Relaxed structures from a DFT study of the aqueous equilibrium [Au(H2O)2]⁺ + NH2OH ⇌ [Au(NH2OH)(H2O)]⁺ + H2O; ligand, in any protonation state: hydroxylamine

They can include metastable forms and fragments. Learned potentials proposed many of the starting structures.

A dissolved species (1 Au, 5 H, 1 N and 2 O atoms, charge +1, singlet), relaxed in B3LYP-D4 in a continuum of water:
9
pbc="F F F"
Au -0.222 -0.266 0.428
N 0.925 0.955 -0.746
O 0.396 1.352 -2.002
H 1.852 0.54 -0.913
H 1.09 1.841 -0.252
O -1.416 -1.508 1.605
H -0.987 -2.356 1.825
H -1.662 -1.104 2.457
H 0.024 0.546 -2.402

A dissolved species (1 Au, 5 H, 1 N and 2 O atoms, charge +1, singlet), relaxed in B3LYP-D4 in a continuum of water:
9
pbc="F F F"
Au 0.355 0.185 0.377
N -0.753 -0.065 -1.324
O -1.959 -0.805 -1.225
H -0.186 -0.488 -2.072
H -1.051 0.855 -1.672
O 1.465 0.419 2.129
H 2.398 0.158 2.029
H -1.747 -1.595 -0.696
H 1.477 1.337 2.454

A dissolved species (1 Au, 5 H, 1 N and 2 O atoms, charge +1, singlet), relaxed in B3LYP-D4 in a continuum of water:
9
pbc="F F F"
Au 0.42 0.37 0.24
N -0.534 -0.384 -1.404
O -1.346 -1.534 -1.227
H 0.164 -0.675 -2.099
H -1.111 0.339 -1.856
O 1.422 1.191 1.877
H -1.864 -1.375 -0.417
H 2.028 0.561 2.309
H 0.821 1.506 2.577

A dissolved species (1 Au, 5 H, 1 N and 2 O atoms, charge +1, singlet), relaxed in B3LYP-D4 in a continuum of water:
9
pbc="F F F"
Au -0.334 -0.38 0.434
N 0.837 0.839 -0.715
O 0.295 1.07 -2.002
H 1.771 0.42 -0.823
H 0.959 1.746 -0.243
O -1.548 -1.616 1.59
H -1.156 -2.493 1.756
H -1.747 -1.242 2.468
H 0.924 1.656 -2.465

A dissolved species with 12 outer waters (1 Au, 29 H, 1 N and 14 O atoms, charge +1, singlet), relaxed in B3LYP-D4 in a continuum of water:
45
pbc="F F F"
Au -0.766 0.525 2.118
N 0.385 1.648 0.869
O -0.38 2.308 -0.134
H 1.051 1.009 0.39
H 0.953 2.365 1.357
O -1.94 -0.681 3.325
H -2.628 -1.098 2.725
H -1.381 -1.437 3.671
H 0.283 2.578 -0.848
O 2.19 -0.226 -0.489
H 1.861 -1.007 0.017
H 1.701 -0.212 -1.345
O 1.405 2.768 -2.021
H 1.257 1.895 -2.455
H 2.252 2.658 -1.534
O 2.42 3.532 1.725
H 2.85 3.348 2.573
H 2.971 3.07 1.051
O -1.736 0.215 -1.455
H -1.308 0.943 -0.952
H -1.531 -0.613 -0.961
O 3.571 2.12 -0.351
H 4.505 2.064 -0.603
H 3.233 1.193 -0.326
O 0.757 0.194 -2.81
H 0.838 -0.295 -3.662
H -0.18 0.126 -2.528
O -1.39 -2.219 -0.123
H -2.176 -2.182 0.473
H -1.558 -2.957 -0.729
O -4.221 0.318 -0.184
H -3.38 0.36 -0.7
H -4.286 1.176 0.262
O -0.438 -2.702 4.191
H 0.39 -2.389 4.589
H -0.157 -3.243 3.436
O -3.562 -1.685 1.498
H -3.907 -0.945 0.927
H -4.315 -2.265 1.69
O 1.005 -1.17 -5.2
H 1.387 -0.616 -5.9
H 1.607 -1.929 -5.137
O 1.123 -2.308 1.006
H 1.048 -1.935 1.898
H 0.198 -2.302 0.658
